Relaxed structures: Pnma PbCl2(001) on Fd-3m Si(100)

3 cells of PbCl2(001) on 7 of Si(100), with [1-10] along [01-3]; the film is strained by +3.2% and −2.6% in the plane and −0.3% along its normal. The learned potential PET-MAD placed the film on the substrate, for up to three pairs of terminations. DFT then relaxed up to 6 Å on each side of the interface, with the rest of the substrate held and the rest of the film rigid, and the same atoms of each slab alone.

The interface (48 Cl, 14 H, 24 Pb and 119 Si atoms), relaxed in r2SCAN+rVV10:
205
Lattice="3.8403 7.6806 0 -11.5209 3.8403 0 0 0 56" pbc="T T F"
H -1.918 1.659 6.95
H -9.598 5.5 6.95
H -5.758 5.5 6.95
H -1.918 5.5 6.95
H 1.923 5.5 6.95
H -5.758 9.34 6.95
H -1.918 9.34 6.95
H -9.606 3.691 8.1
H -5.766 3.69 8.1
H -1.926 3.691 8.1
H -9.606 7.531 8.1
H -5.766 7.531 8.1
H -1.926 7.531 8.1
H 1.915 7.531 8.1
Si -5.761 2.223 8.324
Si -1.92 2.223 8.324
Si -9.601 6.063 8.324
Si -5.761 6.063 8.324
Si -1.92 6.063 8.324
Si 1.92 6.063 8.324
Si -5.761 9.904 8.324
Si -3.842 1.895 9.615
Si -0.001 1.895 9.615
Si -7.682 5.736 9.615
Si -3.842 5.736 9.615
Si -0.001 5.736 9.615
Si -7.682 9.576 9.615
Si -3.842 9.576 9.615
Si -7.68 3.818 10.972
Si -3.84 3.818 10.972
Si 0 3.818 10.972
Si -7.68 7.658 10.972
Si -3.84 7.658 10.972
Si 0 7.658 10.972
Si -7.68 11.498 10.972
Si -9.601 3.842 12.328
Si -5.761 3.842 12.328
Si -1.921 3.842 12.328
Si 1.92 3.842 12.328
Si -5.761 7.683 12.328
Si -1.921 7.683 12.328
Si 1.92 7.683 12.328
Si -5.76 1.92 13.682
Si -1.92 1.92 13.682
Si -9.601 5.76 13.682
Si -5.76 5.76 13.682
Si -1.92 5.76 13.682
Si 1.92 5.76 13.682
Si -5.76 9.601 13.682
Si -3.84 1.92 15.04
Si 0 1.92 15.04
Si -7.681 5.76 15.04
Si -3.84 5.76 15.04
Si 0 5.76 15.04
Si -7.681 9.601 15.04
Si -3.84 9.601 15.04
Si 0 0 16.398
Si -7.681 3.84 16.398
Si -3.84 3.84 16.398
Si 0 3.84 16.398
Si -7.681 7.681 16.398
Si -3.84 7.681 16.398
Si 0 7.681 16.398
Si -9.601 3.84 17.756
Si -5.76 3.84 17.756
Si -1.92 3.84 17.756
Si 1.92 3.84 17.756
Si -5.76 7.681 17.756
Si -1.92 7.681 17.756
Si 1.92 7.681 17.756
Si -5.76 1.92 19.113
Si -1.92 1.92 19.113
Si -9.601 5.76 19.113
Si -5.76 5.76 19.113
Si -1.92 5.76 19.113
Si 1.92 5.76 19.113
Si -5.76 9.601 19.113
Si -3.84 1.92 20.471
Si 0 1.92 20.471
Si -7.681 5.76 20.471
Si -3.84 5.76 20.471
Si 0 5.76 20.471
Si -7.681 9.601 20.471
Si -3.84 9.601 20.471
Si 0 0 21.829
Si -7.681 3.84 21.829
Si -3.84 3.84 21.829
Si 0 3.84 21.829
Si -7.681 7.681 21.829
Si -3.84 7.681 21.829
Si 0 7.681 21.829
Si -9.601 3.84 23.187
Si -5.76 3.84 23.187
Si -1.92 3.84 23.187
Si 1.92 3.84 23.187
Si -5.76 7.681 23.187
Si -1.92 7.681 23.187
Si 1.92 7.681 23.187
Si -5.76 1.92 24.544
Si -1.92 1.92 24.544
Si -9.601 5.76 24.544
Si -5.76 5.76 24.544
Si -1.92 5.76 24.544
Si 1.92 5.76 24.544
Si -5.76 9.601 24.544
Si 0.006 1.853 25.91
Si -3.846 1.955 25.896
Si -3.846 5.706 25.886
Si -0.003 5.734 25.919
Si -7.68 5.846 25.901
Si -3.842 9.553 25.903
Si -7.671 9.679 25.916
Si -7.683 3.868 27.141
Si 0.069 3.75 27.236
Si -0.042 7.713 27.208
Si -3.84 3.842 27.324
Si -3.841 7.579 27.256
Si -7.65 7.807 27.282
Si -0.014 0.009 27.41
Si -5.854 3.844 28.588
Si -1.836 3.782 28.603
Si -1.933 7.664 28.624
Si -9.479 3.882 28.66
Si 1.775 7.646 28.666
Si -9.565 7.741 28.661
Si -5.729 7.651 28.661
Si -1.175 5.715 29.776
Si -8.725 5.832 29.81
Si -4.982 9.608 29.796
Si -2.534 9.577 29.858
Si -2.292 1.909 29.982
Si -6.306 5.746 29.965
Si 1.251 5.752 30.003
Cl -0.807 1.567 31.453
Pb -4.439 2.625 31.611
Cl -2.09 5.345 31.677
Cl -6.029 9.802 31.67
Cl -9.304 6.166 31.822
Pb -5.287 5.633 32.681
Pb 2.226 6.266 32.653
Cl -3.29 8.091 32.892
Cl 0.192 8.101 33.159
Cl -7.407 4.165 33.802
Cl 0.486 4.481 33.874
Cl -7.277 7.86 34.209
Pb -4.887 9.447 34.58
Pb -1.702 6.285 34.812
Cl -2.829 3.838 35.04
Pb -9.438 6.024 34.959
Cl -11.016 3.704 35.19
Cl -4.384 6.914 35.815
Cl -0.84 9.141 36.925
Cl 1.763 5.411 36.984
Cl -7.363 5.465 36.971
Pb -1.788 0.614 37.543
Pb -4.349 4.454 37.543
Pb -6.909 8.294 37.543
Cl 0.81 2.148 37.728
Cl -1.75 5.988 37.728
Cl -4.31 9.829 37.728
Cl -2.318 2.998 39.094
Cl -4.878 6.839 39.094
Cl -7.439 10.679 39.094
Pb -8.684 4.537 39.272
Pb 0.277 4.537 39.272
Pb -2.283 8.378 39.272
Cl -5.754 3.634 39.881
Cl -8.315 7.474 39.881
Cl 0.646 7.474 39.881
Cl 0 1.708 41.451
Cl -2.56 5.548 41.451
Cl -5.12 9.388 41.451
Pb -2.92 2.61 42.058
Pb -5.48 6.451 42.058
Pb -8.04 10.291 42.058
Cl -8.079 4.921 42.241
Cl 0.882 4.921 42.241
Cl -1.678 8.761 42.241
Cl -4.953 4.065 43.604
Cl -7.513 7.906 43.604
Cl 1.447 7.906 43.604
Pb -7.548 2.529 43.788
Pb -10.108 6.369 43.788
Pb -1.148 6.369 43.788
Cl -1.492 3.453 44.382
Cl -4.052 7.293 44.382
Cl -6.612 11.134 44.382
Cl -7.362 5.343 45.961
Cl 1.598 5.343 45.961
Cl -0.962 9.183 45.961
Pb -1.859 0.637 46.769
Cl 0.707 2.094 46.76
Pb -4.419 4.477 46.769
Cl -1.853 5.934 46.76
Pb -6.979 8.318 46.769
Cl -4.413 9.774 46.76
Pb -8.704 4.545 48.182
Pb 0.256 4.545 48.182
Pb -2.304 8.385 48.182
Cl -2.418 2.976 48.288
Cl -4.978 6.817 48.288
Cl -7.538 10.657 48.288
Cl -5.987 3.515 48.96
Cl -8.547 7.355 48.96
Cl 0.414 7.355 48.96

The strained slab of Pnma PbCl2(001) alone (48 Cl and 24 Pb atoms), relaxed in r2SCAN+rVV10:
72
Lattice="3.8403 7.6806 0 -11.5209 3.8403 0 0 0 30.24" pbc="T T F"
Cl -0.221 1.579 6.829
Cl -2.784 5.416 6.83
Cl -5.344 9.259 6.828
Cl -8.176 4.883 7.498
Cl 0.786 4.88 7.5
Cl -1.774 8.721 7.5
Pb -2.941 2.607 7.601
Pb -5.5 6.449 7.602
Pb -8.06 10.29 7.604
Pb -7.618 2.543 9.021
Cl -5.051 3.997 9.021
Pb -10.176 6.381 9.022
Pb -1.217 6.382 9.022
Cl -7.611 7.837 9.022
Cl 1.349 7.84 9.021
Cl -1.6 3.404 9.821
Cl -4.162 7.247 9.823
Cl -6.722 11.086 9.823
Cl -7.257 5.351 11.397
Cl 1.704 5.351 11.398
Cl -0.858 9.191 11.398
Pb -4.354 4.432 11.996
Pb -6.914 8.272 11.996
Pb 2.047 8.272 11.996
Cl 0.805 2.126 12.181
Cl -1.755 5.966 12.181
Cl -4.315 9.806 12.181
Cl -2.323 2.976 13.547
Cl -4.884 6.816 13.547
Cl -7.444 10.657 13.547
Pb -8.688 4.515 13.725
Pb 0.272 4.515 13.725
Pb -2.288 8.355 13.725
Cl -5.759 3.612 14.333
Cl -8.319 7.452 14.333
Cl 0.641 7.452 14.333
Cl -0.005 1.685 15.904
Cl -2.565 5.526 15.904
Cl -5.125 9.366 15.904
Pb -2.925 2.588 16.511
Pb -5.485 6.428 16.511
Pb -8.045 10.269 16.511
Cl -8.084 4.898 16.693
Cl 0.877 4.898 16.693
Cl -1.683 8.739 16.693
Cl -4.958 4.043 18.056
Cl -7.518 7.883 18.056
Cl 1.442 7.883 18.056
Pb -10.113 6.347 18.24
Pb -1.153 6.347 18.24
Pb -3.713 10.187 18.24
Cl -1.497 3.431 18.834
Cl -4.057 7.271 18.834
Cl -6.617 11.111 18.834
Cl -7.367 5.321 20.414
Cl 1.593 5.321 20.414
Cl -0.967 9.161 20.414
Cl 0.702 2.071 21.213
Pb -4.424 4.455 21.221
Cl -1.858 5.912 21.213
Pb -6.984 8.295 21.221
Pb 1.977 8.295 21.221
Cl -4.418 9.752 21.213
Pb -8.709 4.522 22.635
Pb 0.251 4.522 22.635
Pb -2.309 8.363 22.635
Cl -2.423 2.954 22.741
Cl -4.983 6.794 22.741
Cl -7.543 10.634 22.741
Cl -5.992 3.493 23.412
Cl -8.552 7.333 23.412
Cl 0.409 7.333 23.412
